Relaxed surfaces of SnP4O12 (Pbcn)

Miller indices refer to the conventional cell with roughly a = 13.2 Å, b = 8.3 Å, c = 9.4 Å. A slab's termination, or an adsorbate's site, needn't be the most stable one. Unless it was free, the lattice is the bulk crystal's, which may come from another functional.

A (110) slab (96 O, 32 P and 8 Sn atoms), relaxed in r2SCAN:
136
Lattice="9.1724 0 0 0 15.3838 0 0 0 28.7955" pbc="T T F"
O 0.385 6.813 6.363
O 4.201 14.505 6.363
P 9.019 6.831 7.694
P 4.74 14.523 7.694
O 3.566 5.69 8.18
O 1.02 13.382 8.18
O 5.746 0.064 8.265
O 8.013 7.756 8.265
O 0.329 5.749 8.688
O 4.257 13.441 8.688
O 1.241 2.584 9.153
O 5.777 6.393 9.241
O 3.345 10.276 9.153
O 7.981 14.085 9.241
O 8 1.669 9.379
P 4.285 5.941 9.417
O 5.759 9.361 9.379
P 0.301 13.632 9.417
P 0 2.495 9.89
P 4.586 10.187 9.89
Sn 6.911 0.126 10.08
O 8.487 3.98 10.097
Sn 6.848 7.818 10.08
O 5.272 11.672 10.097
O 4.403 4.573 10.287
P 9.153 5.37 10.254
O 0.184 12.265 10.287
P 4.606 13.061 10.254
O 3.667 6.97 10.412
O 0.919 14.662 10.412
O 5.492 1.457 10.65
O 8.267 9.148 10.65
O 8.152 6.357 10.765
O 5.606 14.049 10.765
O 1.282 5.317 10.975
O 3.304 13.009 10.975
O 3.212 0.507 11.204
O 1.375 8.199 11.204
O 0.21 2.124 11.438
O 4.376 9.816 11.438
P 4.353 1.383 11.645
P 0.233 9.075 11.645
P 4.597 4.251 11.83
P 9.161 11.943 11.83
O 7.759 0.235 11.923
O 3.806 2.816 11.884
O 5.999 7.927 11.923
O 0.781 10.508 11.884
Sn 2.502 6.67 12.025
Sn 2.084 14.362 12.025
O 5.979 4.119 12.266
O 7.779 11.811 12.266
P 8.871 1.083 12.497
P 4.888 8.775 12.497
O 3.65 5.151 12.629
O 0.937 12.843 12.629
O 0.885 0.326 13.028
O 4.941 0.873 13.011
O 3.701 8.018 13.028
O 8.818 8.564 13.011
O 1.24 6.688 13.582
O 3.346 14.379 13.582
O 8.242 1.921 13.66
O 5.517 9.613 13.66
O 0.994 3.579 13.952
O 3.592 11.271 13.952
P 0.138 7.544 14.172
P 4.448 15.236 14.172
P 9.034 2.975 14.624
P 4.725 10.667 14.624
O 8.178 6.94 14.844
O 5.58 14.632 14.844
O 3.656 0.906 15.136
O 0.93 8.598 15.136
O 7.932 3.832 15.214
O 5.827 11.523 15.214
O 0.354 1.955 15.785
O 5.472 2.501 15.768
O 4.232 9.647 15.785
O 8.287 10.193 15.768
O 5.523 5.368 16.167
O 8.236 13.06 16.167
P 4.284 1.744 16.299
P 0.302 9.436 16.299
O 3.193 6.4 16.53
O 1.393 14.092 16.53
Sn 6.67 3.849 16.77
Sn 7.088 11.541 16.77
O 8.392 0.011 16.912
O 3.173 2.592 16.872
O 5.367 7.703 16.912
O 1.413 10.284 16.872
P 4.575 6.268 16.966
P 0.011 13.96 16.966
P 8.939 1.444 17.15
P 4.819 9.136 17.15
O 4.796 0.703 17.357
O 8.962 8.395 17.357
O 7.798 2.32 17.591
O 5.961 10.012 17.591
O 7.89 5.202 17.821
O 5.868 12.894 17.821
O 1.02 4.162 18.031
O 3.566 11.854 18.031
O 0.905 1.371 18.145
O 3.681 9.063 18.145
O 5.505 3.549 18.384
O 8.254 11.241 18.384
P 0.02 5.15 18.541
O 4.77 5.946 18.508
P 4.566 12.841 18.541
O 8.989 13.638 18.508
Sn 2.324 2.701 18.715
O 0.686 6.539 18.699
Sn 2.262 10.393 18.715
O 3.901 14.231 18.699
P 4.586 0.332 18.905
P 0 8.024 18.905
O 3.414 1.158 19.416
P 4.887 4.579 19.379
O 1.173 8.85 19.416
P 8.871 12.27 19.379
O 5.827 0.244 19.642
O 3.395 4.126 19.554
O 7.932 7.935 19.642
O 1.191 11.818 19.554
O 8.843 4.77 20.107
O 4.915 12.462 20.107
O 1.16 2.763 20.53
O 3.426 10.455 20.53
O 5.606 4.829 20.615
O 8.152 12.521 20.615
P 0.154 3.688 21.101
P 4.433 11.38 21.101
O 8.787 3.706 22.433
O 4.971 11.398 22.433

A (010) slab (96 O, 32 P and 8 Sn atoms), relaxed in r2SCAN with the first 54 atoms held:
136
Lattice="9.1724 0 0 0 13.2046 0 0 0 28.8113" pbc="T T F"
O 4.221 4.293 11.334
O 0.365 8.911 11.334
O 0.813 3.352 11.513
O 3.773 9.853 11.513
O 8.009 1.786 11.927
O 5.749 11.418 11.927
P 0.163 4.654 12.099
P 4.423 8.551 12.099
O 1.234 5.711 12.174
O 3.352 7.493 12.174
O 5.821 5.711 12.691
O 7.938 7.493 12.691
P 4.749 4.654 12.766
P 9.009 8.551 12.766
O 3.423 1.786 12.938
O 1.163 11.418 12.938
O 5.399 3.352 13.351
O 8.36 9.853 13.351
O 8.807 4.293 13.531
O 4.951 8.911 13.531
O 3.573 5.016 13.633
O 1.013 8.189 13.633
P 4.612 1.978 13.743
Sn 2.293 6.602 13.711
P 9.147 11.227 13.743
O 5.709 0.935 13.778
O 8.049 12.27 13.778
O 1.123 5.668 15.033
O 3.463 7.537 15.033
Sn 6.879 0 15.1
P 0.026 4.624 15.068
P 4.56 8.58 15.068
O 8.159 1.586 15.178
O 5.6 11.618 15.178
O 4.221 2.309 15.281
O 0.365 10.896 15.281
O 0.813 3.25 15.46
O 3.773 9.954 15.46
O 8.009 4.816 15.874
O 5.749 8.389 15.874
P 0.163 1.948 16.046
P 4.423 11.256 16.046
O 1.234 0.891 16.12
O 3.352 12.313 16.12
O 5.821 0.891 16.638
O 7.938 12.313 16.638
P 4.749 1.948 16.712
P 9.009 11.256 16.712
O 3.423 4.816 16.884
O 1.163 8.389 16.884
O 5.399 3.25 17.298
O 8.36 9.954 17.298
O 8.807 2.309 17.477
O 4.951 10.896 17.477
O 1.965 5.147 6.549
O 2.621 8.057 6.549
O 8.087 1.484 7.431
O 5.671 11.72 7.431
O 0.789 3.151 7.452
O 3.797 10.053 7.452
O 5.353 1.414 7.626
O 8.406 11.791 7.626
P 1.293 4.674 7.733
P 3.294 8.531 7.733
Sn 6.879 0 8.185
O 1.197 0.84 8.243
P 0.162 1.918 8.18
P 4.424 11.286 8.18
O 3.389 12.365 8.243
O 3.477 4.658 8.948
O 0.673 5.21 8.928
O 3.913 7.995 8.928
O 1.11 8.547 8.948
P 4.953 1.704 9.083
P 8.805 11.5 9.083
O 3.485 1.65 9.476
O 5.459 3.168 9.479
O 8.3 10.037 9.479
O 1.101 11.554 9.476
O 8.854 2.367 9.597
O 4.905 10.837 9.597
Sn 2.293 0 9.754
O 5.811 0.688 9.849
P 4.658 4.52 9.792
O 5.733 5.6 9.805
O 8.025 7.605 9.805
P 9.101 8.685 9.792
O 7.948 12.517 9.849
O 1.135 0.934 11.092
P 0.037 1.976 11.14
Sn 6.879 6.602 11.148
P 4.549 11.229 11.14
O 3.452 12.271 11.092
O 8.143 5.016 11.249
O 5.616 8.188 11.249
O 3.557 1.586 17.562
O 1.029 11.618 17.562
Sn 2.293 0 17.663
P 4.623 4.626 17.671
O 5.721 5.669 17.719
O 8.038 7.536 17.719
P 9.135 8.578 17.671
O 1.147 1.002 19.006
P 0.071 2.083 19.019
O 1.225 5.914 18.963
O 3.362 7.29 18.963
P 4.515 11.122 19.019
O 3.439 12.202 19.006
Sn 6.879 6.602 19.057
O 4.267 4.235 19.214
O 0.319 8.97 19.214
O 0.873 3.434 19.332
O 8.071 4.952 19.336
O 5.687 8.253 19.336
O 3.713 9.77 19.332
P 0.367 4.898 19.729
P 4.219 8.307 19.729
O 5.26 1.392 19.883
O 8.063 1.944 19.864
O 5.696 11.26 19.864
O 8.499 11.812 19.883
P 4.749 4.684 20.631
O 5.783 5.762 20.568
Sn 2.293 6.602 20.627
O 7.975 7.442 20.568
P 9.01 8.521 20.631
P 5.879 1.929 21.079
P 7.88 11.276 21.079
O 0.766 5.188 21.185
O 3.82 8.016 21.185
O 5.375 3.451 21.359
O 3.501 5.118 21.38
O 1.085 8.087 21.38
O 8.383 9.754 21.359
O 6.551 1.455 22.262
O 7.207 11.75 22.262
